Hexagonal Sc2AgTiN4 from first principles

This crystal was modelled from Sc2AgGeN4 (P-6m2; itself a randomly generated crystal) by replacing Ge by Ti.

PBEsol: plane-wave DFT (Quantum ESPRESSO), gave the structure
PET-MAD-S 1.6: machine-learned potential, relaxed for itself

Computing times, on virtual CPUs of a shared server
Method | k-points | One run
PBEsol (Quantum ESPRESSO) | 12×12×4 | 1.8 min on 8 CPUs
PET-MAD-S 1.6 | n/a | under 1 s on 1 CPU
One run is the wall time to compute the 8-atom cell from scratch, at fixed geometry with those k-points, plus any analysis of its bands, orbitals and charges, which differs between methods.

The density of states is a broadened average over interpolated bands, and can be 20% or more from the value at the Fermi level itself.

The crystal is hexagonal (P-6m2). Its primitive cell in JSON:
{"lattice_angstrom": [[3.5757, 0.0, 0.0], [-1.7879, 3.0967, 0.0], [0.0, 0.0, 9.1891]], "species": ["N", "N", "N", "N", "Sc", "Sc", "Ti", "Ag"], "fractional": [[0.3333, 0.6667, 0.0], [0.6667, 0.3333, 0.2154], [0.3333, 0.6667, 0.5], [0.6667, 0.3333, 0.7846], [0.3333, 0.6667, 0.2576], [0.3333, 0.6667, 0.7424], [0.6667, 0.3333, 0.0], [0.6667, 0.3333, 0.5]]}

At 0 K, PET-MAD-S 1.6 finds no imaginary vibration in a supercell of 32 atoms.

Property | Method and value
Formation energy (eV/atom) | PBEsol gives −1.155, PET-MAD-S 1.6 gives −1.225
Volume per atom (Å³) | PBEsol gives 12.72, PET-MAD-S 1.6 gives 12.97
Bulk modulus (GPa) | PET-MAD-S 1.6 gives 159
Density of states at E_F (states/eV per atom) | PBEsol gives 0.20

It has no band gap in PBEsol, and the states at the Fermi level are mainly N p and Ag d.